Relaxed structures from a DFT study of Rh (Fm-3m); in shear on (111) along [11-2]

They can include metastable forms, forms that only their symmetry keeps from distorting, and reference structures, such as a clean host or a free molecule. Many lattices were held, and may come from another functional.

The crystal (Rh), relaxed in r2SCAN with its shear strain held at 1.4% and its other strains free:
{"group": "C2/m", "cell": {"a": 4.634, "b": 2.691, "c": 2.704, "beta": 125.52}, "sites": [["Rh", "2a", 0, 0, 0]]}

The crystal (Rh), relaxed in r2SCAN with its shear strain held at 3.5% and its other strains free:
{"group": "C2/m", "cell": {"a": 4.608, "b": 2.696, "c": 2.731, "beta": 125.95}, "sites": [["Rh", "2a", 0, 0, 0]]}

The crystal (Rh), relaxed in r2SCAN with its shear strain held at 7% and its other strains free:
{"group": "C2/m", "cell": {"a": 4.573, "b": 2.703, "c": 2.778, "beta": 126.78}, "sites": [["Rh", "2a", 0, 0, 0]]}

The crystal (Rh), relaxed in r2SCAN with its shear strain held at 10.5% and its other strains free:
{"group": "C2/m", "cell": {"a": 4.553, "b": 2.706, "c": 2.831, "beta": 127.72}, "sites": [["Rh", "2a", 0, 0, 0]]}

The crystal (Rh), relaxed in r2SCAN with its shear strain held at 17.5% and its other strains free:
{"group": "C2/m", "cell": {"a": 4.554, "b": 2.694, "c": 2.951, "beta": 129.86}, "sites": [["Rh", "2a", 0, 0, 0]]}

The crystal (Rh), relaxed in r2SCAN with its shear strain held at 12.25% and its other strains free:
{"group": "C2/m", "cell": {"a": 4.548, "b": 2.705, "c": 2.859, "beta": 128.23}, "sites": [["Rh", "2a", 0, 0, 0]]}

The crystal (Rh), relaxed in r2SCAN with its shear strain held at 14% and its other strains free:
{"group": "C2/m", "cell": {"a": 4.548, "b": 2.702, "c": 2.889, "beta": 128.76}, "sites": [["Rh", "2a", 0, 0, 0]]}

The crystal (Rh), relaxed in PBEsol with its shear strain held at 1.4% and its other strains free:
{"group": "C2/m", "cell": {"a": 4.61, "b": 2.677, "c": 2.69, "beta": 125.52}, "sites": [["Rh", "2a", 0, 0, 0]]}

The crystal (Rh), relaxed in PBEsol with its shear strain held at 3.5% and its other strains free:
{"group": "C2/m", "cell": {"a": 4.583, "b": 2.682, "c": 2.716, "beta": 125.95}, "sites": [["Rh", "2a", 0, 0, 0]]}

The crystal (Rh), relaxed in PBEsol with its shear strain held at 7% and its other strains free:
{"group": "C2/m", "cell": {"a": 4.548, "b": 2.689, "c": 2.763, "beta": 126.78}, "sites": [["Rh", "2a", 0, 0, 0]]}

The crystal (Rh), relaxed in PBEsol with its shear strain held at 10.5% and its other strains free:
{"group": "C2/m", "cell": {"a": 4.526, "b": 2.694, "c": 2.815, "beta": 127.71}, "sites": [["Rh", "2a", 0, 0, 0]]}

The crystal (Rh), relaxed in PBEsol with its shear strain held at 14% and its other strains free:
{"group": "C2/m", "cell": {"a": 4.519, "b": 2.692, "c": 2.871, "beta": 128.74}, "sites": [["Rh", "2a", 0, 0, 0]]}

The crystal (Rh), relaxed in PBEsol with its shear strain held at 17.5% and its other strains free:
{"group": "C2/m", "cell": {"a": 4.523, "b": 2.686, "c": 2.932, "beta": 129.83}, "sites": [["Rh", "2a", 0, 0, 0]]}

The crystal (Rh), relaxed in PBEsol with its shear strain held at 21% and its other strains free:
{"group": "C2/m", "cell": {"a": 4.536, "b": 2.675, "c": 2.996, "beta": 130.93}, "sites": [["Rh", "2a", 0, 0, 0]]}

The crystal (Rh), relaxed in PBEsol with its shear strain held at 12.25% and its other strains free:
{"group": "C2/m", "cell": {"a": 4.521, "b": 2.694, "c": 2.843, "beta": 128.22}, "sites": [["Rh", "2a", 0, 0, 0]]}

The crystal (Rh), relaxed in PBEsol with its shear strain held at 15.56% and its other strains free:
{"group": "C2/m", "cell": {"a": 4.519, "b": 2.69, "c": 2.898, "beta": 129.22}, "sites": [["Rh", "2a", 0, 0, 0]]}

The crystal (Rh), relaxed in RPBE with its shear strain held at 1.4% and its other strains free:
{"group": "C2/m", "cell": {"a": 4.699, "b": 2.728, "c": 2.742, "beta": 125.52}, "sites": [["Rh", "2a", 0, 0, 0]]}

The crystal (Rh), relaxed in RPBE with its shear strain held at 3.5% and its other strains free:
{"group": "C2/m", "cell": {"a": 4.672, "b": 2.734, "c": 2.769, "beta": 125.94}, "sites": [["Rh", "2a", 0, 0, 0]]}

The crystal (Rh), relaxed in RPBE with its shear strain held at 7% and its other strains free:
{"group": "C2/m", "cell": {"a": 4.637, "b": 2.741, "c": 2.817, "beta": 126.77}, "sites": [["Rh", "2a", 0, 0, 0]]}

The crystal (Rh), relaxed in RPBE with its shear strain held at 10.5% and its other strains free:
{"group": "C2/m", "cell": {"a": 4.616, "b": 2.745, "c": 2.87, "beta": 127.72}, "sites": [["Rh", "2a", 0, 0, 0]]}

The crystal (Rh), relaxed in RPBE with its shear strain held at 14% and its other strains free:
{"group": "C2/m", "cell": {"a": 4.61, "b": 2.742, "c": 2.929, "beta": 128.75}, "sites": [["Rh", "2a", 0, 0, 0]]}

The crystal (Rh), relaxed in RPBE with its shear strain held at 17.5% and its other strains free:
{"group": "C2/m", "cell": {"a": 4.616, "b": 2.735, "c": 2.992, "beta": 129.84}, "sites": [["Rh", "2a", 0, 0, 0]]}

The crystal (Rh), relaxed in RPBE with its shear strain held at 21% and its other strains free:
{"group": "C2/m", "cell": {"a": 4.63, "b": 2.723, "c": 3.057, "beta": 130.94}, "sites": [["Rh", "2a", 0, 0, 0]]}

The crystal (Rh), relaxed in RPBE with its shear strain held at 12.25% and its other strains free:
{"group": "C2/m", "cell": {"a": 4.611, "b": 2.744, "c": 2.899, "beta": 128.22}, "sites": [["Rh", "2a", 0, 0, 0]]}

The crystal (Rh), relaxed in RPBE with its shear strain held at 15.19% and its other strains free:
{"group": "C2/m", "cell": {"a": 4.611, "b": 2.74, "c": 2.95, "beta": 129.11}, "sites": [["Rh", "2a", 0, 0, 0]]}
